Relaxed structures from a DFT study of one Ni atom on free-standing monolayer 1H-MoS2 with a vacancy of one Mo and three of its S neighbours (cut from the upper face)

They can include metastable forms and reference structures, such as a clean host or a free molecule. Learned potentials proposed many of the starting structures, and made any amorphous part.

A slab (Mo26NiS51, net moment 2 μB), relaxed in r2SCAN+rVV10:
78
Lattice="14.2758 8.2421 0 -14.2758 8.2421 0 0 0 17" pbc="T T F"
S -1.596 4.563 6.913
S 9.44 7.322 6.875
S 11.063 10.074 6.862
S -3.172 12.77 6.902
S 0.05 12.846 6.938
S -1.603 15.528 6.897
S 1.627 4.538 6.961
S -7.969 4.599 7.035
S -4.785 4.572 6.997
S 4.758 4.575 6.998
S -9.573 7.331 7.024
S -6.361 7.313 7.012
S -3.183 7.309 6.984
S 0.004 7.309 6.975
S 3.171 7.323 6.997
S 6.318 7.335 6.983
S -11.077 10.029 6.983
S -4.765 10.048 6.984
S -7.931 10.064 7.001
S -1.581 10.058 6.972
S 1.586 10.073 6.989
S 4.747 10.09 7.009
S 7.908 10.097 6.989
S -6.364 12.804 6.963
S 3.149 12.875 7.005
S 0.087 1.549 7.242
Mo 11.074 8.206 8.337
Mo -1.573 2.705 8.373
Mo -1.614 13.744 8.401
Mo 1.632 2.748 8.507
Mo 0.005 5.442 8.506
Mo -3.166 5.462 8.527
Mo 6.348 5.5 8.536
Ni 13.766 8.106 8.517
Mo -1.588 8.225 8.528
Mo 1.58 8.234 8.543
Mo 7.928 8.246 8.515
Mo -6.336 10.985 8.54
Mo -3.17 10.984 8.518
Mo -0.013 11 8.522
Mo 9.536 10.963 8.521
Mo -4.744 13.742 8.471
Mo -6.354 5.489 8.574
Mo 3.17 5.489 8.555
Mo -7.941 8.24 8.565
Mo -4.759 8.228 8.553
Mo 4.748 8.247 8.557
Mo -11.108 8.295 8.594
Mo -9.506 10.994 8.559
Mo 3.152 11.008 8.552
Mo 6.333 10.996 8.57
Mo 1.548 13.752 8.553
Mo 4.706 13.766 8.588
S -13.056 7.543 9.645
S -1.55 4.45 10.023
S 9.608 7.328 10.002
S 11.268 9.946 9.992
S -3.146 12.889 10.027
S 3.131 1.874 10.129
S -4.732 4.54 10.097
S 1.552 4.542 10.092
S 4.774 4.588 10.108
S 7.968 4.599 10.066
S -6.344 7.325 10.123
S -3.159 7.293 10.092
S -0.009 7.281 10.072
S 3.16 7.323 10.11
S 6.362 7.331 10.095
S -9.566 7.381 10.138
S -7.917 10.082 10.11
S -4.741 10.08 10.096
S -1.587 10.071 10.08
S 1.556 10.08 10.091
S 4.738 10.082 10.117
S 7.958 10.059 10.094
S 3.078 12.848 10.123
S 6.32 12.83 10.13
S -0.081 12.897 10.066

A slab (Mo26NiS51, net moment 2 μB), relaxed in r2SCAN+rVV10:
78
Lattice="14.2758 8.2421 0 -14.2758 8.2421 0 0 0 17" pbc="T T F"
S 0.047 1.844 6.889
S -3.215 1.864 6.873
S -1.634 4.601 6.886
S 1.609 4.617 6.895
S 9.516 7.369 6.922
S -11.111 10.045 6.949
S -7.993 4.621 7.018
S -4.808 4.595 6.978
S 4.754 4.598 6.965
S 7.93 4.602 6.971
S -9.615 7.345 7.007
S -6.391 7.341 6.996
S -3.209 7.342 6.97
S -0.02 7.354 6.95
S 3.167 7.361 6.969
S 6.331 7.361 6.972
S -7.949 10.088 6.982
S -4.777 10.086 6.985
S -1.607 10.091 6.985
S 1.566 10.102 6.982
S 4.73 10.12 6.993
S 7.898 10.112 6.986
S -3.139 12.825 6.962
S 0.027 12.857 6.975
S 3.104 12.908 7.013
S -1.269 15.671 7.349
Ni 0.399 0.257 8.259
Mo -1.597 2.75 8.36
Mo 1.559 2.798 8.413
Mo 11.116 8.288 8.401
Mo -4.759 2.758 8.518
Mo 4.733 2.769 8.522
Mo -3.189 5.495 8.508
Mo -0.015 5.482 8.462
Mo 3.158 5.514 8.51
Mo 6.337 5.525 8.521
Mo 9.543 5.533 8.505
Mo -1.61 8.246 8.521
Mo -7.979 8.266 8.549
Mo -4.786 8.253 8.541
Mo 1.568 8.255 8.523
Mo 4.743 8.273 8.536
Mo 7.931 8.267 8.523
Mo -6.359 11.011 8.534
Mo -3.193 11.004 8.546
Mo -0.021 11.002 8.544
Mo 3.136 11.029 8.547
Mo -1.588 13.702 8.52
Mo -9.591 5.545 8.574
Mo -6.379 5.515 8.555
Mo -11.168 8.268 8.573
Mo 6.316 11.02 8.556
Mo 1.512 13.774 8.592
S -12.962 7.489 9.909
S -3.041 1.789 10.006
S -1.562 4.5 10
S 1.529 4.551 10.028
S 9.604 7.377 10.031
S 3.07 1.885 10.061
S -7.975 4.611 10.114
S -4.759 4.58 10.082
S 4.742 4.604 10.073
S 7.942 4.624 10.065
S -6.379 7.35 10.104
S -3.185 7.315 10.08
S -0.021 7.297 10.051
S 3.151 7.335 10.079
S -9.591 7.393 10.127
S 6.347 7.353 10.082
S -7.963 10.108 10.089
S -4.782 10.088 10.098
S -1.607 10.068 10.092
S 1.557 10.077 10.092
S 4.727 10.1 10.103
S 7.938 10.09 10.086
S -3.186 12.867 10.093
S -0.072 12.856 10.123
S 3.075 12.86 10.123

A slab (Mo26NiS51, net moment 2 μB), relaxed in r2SCAN+rVV10:
78
Lattice="14.2758 8.2421 0 -14.2758 8.2421 0 0 0 17" pbc="T T F"
S -3.211 1.862 6.864
S 0.007 1.861 6.897
S -1.64 4.642 6.876
S 1.611 4.6 6.902
S 9.507 7.339 6.913
S -11.119 10.014 6.938
S -4.81 4.583 6.991
S 4.755 4.578 6.972
S 7.928 4.58 6.976
S -9.596 7.315 7.005
S -6.385 7.324 7.01
S -3.213 7.341 6.984
S -0.014 7.348 6.963
S 3.172 7.341 6.984
S 6.335 7.34 6.985
S -7.95 10.071 6.989
S -4.776 10.072 6.997
S -1.604 10.072 6.998
S 1.575 10.075 7.001
S 4.742 10.091 7.012
S 7.904 10.096 6.998
S -3.137 12.802 6.961
S 0.032 12.816 6.981
S 6.289 12.84 7.036
S 3.121 12.864 7.023
S -1.318 15.63 7.24
Mo -1.588 2.785 8.339
Mo 1.546 2.765 8.401
Mo 11.127 8.247 8.375
Ni -0.156 0.501 8.514
Mo -4.746 2.74 8.522
Mo 4.724 2.75 8.522
Mo -3.196 5.491 8.517
Mo -0.016 5.476 8.471
Mo 3.158 5.491 8.518
Mo 6.339 5.501 8.529
Mo 9.546 5.512 8.506
Mo -1.609 8.232 8.537
Mo 1.574 8.233 8.541
Mo 7.943 8.249 8.528
Mo -6.36 10.995 8.543
Mo -1.583 13.692 8.505
Mo -6.376 5.498 8.571
Mo -7.978 8.246 8.552
Mo -4.788 8.244 8.558
Mo 4.751 8.246 8.554
Mo -11.156 8.264 8.553
Mo -3.189 10.991 8.555
Mo -0.018 10.974 8.558
Mo 3.149 10.996 8.565
Mo 6.325 10.996 8.574
Mo 1.517 13.713 8.591
Mo 4.688 13.764 8.588
S 1.197 15.774 9.65
S -2.998 1.748 9.993
S -1.561 4.495 10.003
S 1.521 4.518 10.028
S 9.626 7.355 10.024
S 3.046 1.86 10.065
S -4.752 4.559 10.095
S 4.74 4.577 10.08
S 7.946 4.606 10.072
S -6.383 7.336 10.118
S -3.188 7.305 10.095
S -0.019 7.281 10.067
S 3.156 7.304 10.097
S 6.361 7.328 10.093
S -9.608 7.391 10.122
S -7.972 10.092 10.091
S -4.781 10.082 10.111
S -1.607 10.053 10.108
S 1.566 10.054 10.11
S 4.74 10.07 10.124
S 7.958 10.067 10.098
S -0.077 12.833 10.127
S 3.079 12.833 10.136
S 6.305 12.835 10.13
S -3.177 12.866 10.092

A slab (Mo26NiS51), relaxed in r2SCAN+rVV10:
78
Lattice="14.2758 8.2421 0 -14.2758 8.2421 0 0 0 17" pbc="T T F"
S -1.592 4.539 6.921
S 9.507 7.343 6.888
S 11.083 10.077 6.873
S -3.163 12.766 6.894
S 0.057 12.826 6.949
S -1.542 15.507 6.892
S 1.633 4.531 6.961
S -4.776 4.572 6.985
S 4.766 4.573 6.985
S -9.594 7.325 7.011
S -6.368 7.311 6.992
S -3.178 7.303 6.971
S 0.012 7.298 6.97
S 3.185 7.32 6.984
S 6.346 7.335 6.97
S -11.087 10.018 6.973
S -4.759 10.044 6.967
S -7.933 10.062 6.981
S -1.573 10.052 6.963
S 1.597 10.066 6.981
S 4.755 10.089 6.996
S 7.924 10.092 6.978
S -6.346 12.809 6.95
S 6.31 12.837 7.017
S 3.141 12.879 7.006
S 0.106 1.488 7.349
Ni 0.014 15.995 8.255
Mo -1.588 2.693 8.4
Mo 11.127 8.238 8.365
Mo -1.611 13.717 8.412
Mo 1.649 2.75 8.52
Mo 0.012 5.435 8.503
Mo -3.162 5.465 8.521
Mo 3.182 5.489 8.546
Mo 6.362 5.498 8.521
Mo -7.952 8.238 8.545
Mo -4.761 8.223 8.535
Mo -1.584 8.217 8.519
Mo 1.593 8.227 8.533
Mo 4.767 8.244 8.541
Mo 7.954 8.24 8.509
Mo -9.505 10.987 8.543
Mo -6.332 10.983 8.522
Mo -3.165 10.975 8.508
Mo 0.001 10.984 8.521
Mo 3.16 11.002 8.548
Mo 9.539 10.969 8.518
Mo -4.723 13.74 8.463
Mo -6.354 5.489 8.554
Mo -11.141 8.273 8.59
Mo 6.343 10.993 8.555
Mo 1.567 13.762 8.574
Mo 4.711 13.759 8.573
S 1.344 15.707 9.908
S -1.555 4.46 10.029
S 9.628 7.33 10.001
S 11.236 9.968 10.008
S -3.143 12.866 10.027
S 3.14 1.86 10.122
S -4.737 4.55 10.085
S 1.571 4.552 10.092
S 4.785 4.583 10.092
S -6.352 7.325 10.102
S -3.162 7.294 10.081
S -0.002 7.277 10.064
S 3.18 7.323 10.097
S 6.38 7.327 10.08
S -9.568 7.376 10.121
S -7.915 10.081 10.091
S -4.745 10.071 10.078
S -1.585 10.059 10.071
S 1.572 10.067 10.087
S 4.753 10.075 10.103
S 7.961 10.058 10.083
S -6.298 12.838 10.052
S 3.113 12.834 10.127
S 6.328 12.827 10.114
S -0.064 12.865 10.06

A slab (Mo26NiS51), relaxed in r2SCAN+rVV10:
78
Lattice="14.2758 8.2421 0 -14.2758 8.2421 0 0 0 17" pbc="T T F"
S -3.211 1.862 6.863
S 0.008 1.862 6.897
S -1.64 4.643 6.875
S 1.611 4.6 6.902
S 9.506 7.339 6.914
S -11.12 10.013 6.941
S -4.81 4.583 6.99
S 4.755 4.578 6.973
S 7.928 4.58 6.977
S -9.596 7.315 7.006
S -6.385 7.324 7.01
S -3.213 7.341 6.984
S -0.014 7.349 6.963
S 3.172 7.34 6.985
S 6.334 7.34 6.986
S -7.951 10.07 6.99
S -4.776 10.072 6.997
S -1.604 10.072 6.998
S 1.575 10.075 7.001
S 4.743 10.091 7.012
S 7.904 10.096 6.998
S -3.137 12.802 6.962
S 0.032 12.817 6.983
S 6.289 12.84 7.036
S 3.121 12.864 7.023
S -1.318 15.63 7.241
Mo -1.588 2.787 8.338
Mo 1.545 2.765 8.402
Mo 11.126 8.247 8.374
Ni -0.157 0.502 8.516
Mo -4.746 2.74 8.521
Mo 4.724 2.749 8.524
Mo -3.196 5.492 8.516
Mo -0.017 5.476 8.471
Mo 3.158 5.491 8.519
Mo 6.339 5.501 8.53
Mo 9.546 5.512 8.507
Mo -1.609 8.233 8.536
Mo 1.574 8.233 8.541
Mo 7.943 8.249 8.528
Mo -6.36 10.995 8.544
Mo -1.584 13.693 8.507
Mo -6.376 5.498 8.57
Mo -7.978 8.246 8.553
Mo -4.788 8.244 8.558
Mo 4.75 8.246 8.554
Mo -11.155 8.263 8.556
Mo -3.189 10.991 8.556
Mo -0.018 10.974 8.559
Mo 3.149 10.995 8.565
Mo 6.325 10.996 8.574
Mo 1.518 13.712 8.592
Mo 4.688 13.764 8.588
S 1.196 15.773 9.651
S -2.998 1.748 9.992
S -1.561 4.496 10.002
S 1.52 4.519 10.028
S 9.627 7.355 10.024
S 3.046 1.861 10.067
S -4.752 4.559 10.095
S 4.74 4.577 10.082
S 7.946 4.606 10.073
S -6.382 7.336 10.118
S -3.188 7.305 10.095
S -0.019 7.281 10.067
S 3.155 7.305 10.097
S 6.361 7.328 10.093
S -9.607 7.389 10.124
S -7.972 10.092 10.093
S -4.781 10.082 10.111
S -1.607 10.053 10.108
S 1.566 10.054 10.11
S 4.74 10.07 10.124
S 7.959 10.067 10.097
S -0.076 12.833 10.128
S 3.08 12.832 10.137
S 6.305 12.834 10.13
S -3.176 12.866 10.092

A slab (Mo26NiS51), relaxed in r2SCAN+rVV10:
78
Lattice="14.2758 8.2421 0 -14.2758 8.2421 0 0 0 17" pbc="T T F"
S 0.063 1.818 6.887
S -1.619 4.575 6.886
S 1.625 4.59 6.895
S 9.532 7.343 6.922
S -11.095 10.018 6.949
S 11.077 10.08 6.873
S -4.793 4.569 6.978
S 4.769 4.572 6.964
S -9.599 7.319 7.006
S -6.375 7.315 6.996
S -3.194 7.316 6.97
S -0.004 7.328 6.95
S 3.182 7.334 6.969
S 6.346 7.335 6.972
S -7.934 10.062 6.982
S -4.762 10.06 6.984
S -1.592 10.065 6.985
S 1.581 10.076 6.982
S 4.745 10.094 6.993
S 7.913 10.086 6.986
S -6.33 12.818 6.971
S -3.123 12.799 6.962
S 0.042 12.83 6.975
S 6.298 12.837 7.017
S 3.12 12.882 7.012
S -1.255 15.644 7.349
Ni -13.859 8.472 8.256
Mo -1.582 2.724 8.361
Mo 1.574 2.771 8.413
Mo 11.131 8.262 8.401
Mo 4.748 2.743 8.522
Mo -3.174 5.469 8.508
Mo 0 5.455 8.462
Mo 3.173 5.488 8.51
Mo 6.352 5.499 8.521
Mo -7.963 8.24 8.548
Mo -4.771 8.227 8.541
Mo -1.595 8.219 8.521
Mo 1.583 8.229 8.522
Mo 4.758 8.247 8.536
Mo 7.946 8.241 8.522
Mo -6.344 10.985 8.534
Mo -3.178 10.977 8.546
Mo -0.006 10.975 8.543
Mo 3.151 11.003 8.546
Mo 9.532 10.974 8.517
Mo -4.717 13.75 8.505
Mo -1.573 13.675 8.52
Mo -6.364 5.489 8.554
Mo -11.152 8.242 8.573
Mo 6.331 10.994 8.555
Mo 1.527 13.748 8.592
Mo 4.7 13.761 8.574
S 1.329 15.704 9.908
S -3.026 1.764 10.007
S -1.548 4.473 10
S 1.545 4.524 10.027
S 9.619 7.352 10.031
S 3.087 1.859 10.061
S -4.744 4.554 10.082
S 4.757 4.578 10.073
S 7.957 4.598 10.065
S -6.363 7.323 10.103
S -3.17 7.288 10.08
S -0.006 7.271 10.051
S 3.167 7.309 10.079
S 6.362 7.327 10.082
S -9.575 7.366 10.127
S -1.591 10.042 10.092
S -7.947 10.082 10.088
S -4.767 10.062 10.097
S 1.573 10.051 10.092
S 4.742 10.074 10.102
S 7.953 10.064 10.085
S -3.171 12.841 10.093
S -0.056 12.83 10.123
S 3.09 12.834 10.122
S 6.316 12.827 10.114

A slab (Mo26NiS51, net moment 2 μB), relaxed in r2SCAN+rVV10:
78
Lattice="14.2758 8.2421 0 -14.2758 8.2421 0 0 0 17" pbc="T T F"
S -3.231 1.866 6.846
S 0.016 1.901 6.853
S -1.61 4.644 6.895
S 1.636 4.598 6.929
S 9.449 7.314 6.895
S -11.05 10.1 6.926
S -3.164 12.768 6.929
S 0.004 12.761 6.926
S -1.638 15.52 6.853
S -7.934 4.58 7.033
S -4.773 4.587 7.005
S 4.783 4.572 7.022
S -9.486 7.349 6.986
S -6.327 7.326 7.038
S -3.174 7.34 7.022
S 0.015 7.342 7.008
S 3.186 7.326 7.032
S 6.332 7.32 7.022
S -7.909 10.07 7.04
S -4.752 10.062 7.032
S -1.569 10.056 7.022
S 1.6 10.057 7.04
S 4.768 10.059 7.038
S 7.916 10.082 7.005
S -6.351 12.8 7.008
S 3.168 12.783 6.986
S -12.979 7.493 7.628
Ni -0.499 0.288 8.138
Mo -1.569 2.762 8.334
Mo 11.099 8.22 8.334
Mo 1.587 2.75 8.401
Mo -1.588 13.735 8.401
Mo -4.732 2.732 8.521
Mo -3.162 5.481 8.542
Mo 0.008 5.459 8.501
Mo 7.947 8.24 8.542
Mo -11.045 8.3 8.48
Mo -4.724 13.748 8.501
Mo 1.565 13.657 8.48
Mo -9.549 5.513 8.558
Mo -6.336 5.492 8.585
Mo 3.177 5.477 8.563
Mo 6.36 5.493 8.577
Mo -7.914 8.234 8.594
Mo -4.745 8.239 8.598
Mo -1.577 8.23 8.577
Mo 1.595 8.227 8.587
Mo 4.768 8.231 8.598
Mo -9.517 10.988 8.572
Mo -6.327 10.989 8.587
Mo -3.154 10.995 8.563
Mo 0.002 10.99 8.572
Mo 3.188 10.979 8.594
Mo 6.351 10.983 8.585
S -2.981 1.721 9.968
S -1.535 4.455 10.017
S 9.65 7.344 10.017
S 3.047 1.795 10.073
S -4.723 4.539 10.111
S 1.54 4.481 10.053
S -7.951 4.59 10.121
S 4.762 4.569 10.13
S -9.573 7.344 10.113
S -3.149 7.291 10.133
S 0.004 7.265 10.108
S 3.173 7.293 10.144
S 6.387 7.324 10.133
S -7.932 10.075 10.139
S -4.73 10.09 10.144
S -1.576 10.076 10.13
S 1.584 10.074 10.139
S 7.984 10.063 10.111
S -6.29 12.848 10.108
S -3.111 12.91 10.053
S -0.032 12.948 10.073
S 3.129 12.86 10.113
S -6.332 7.318 10.154
S 4.772 10.067 10.154
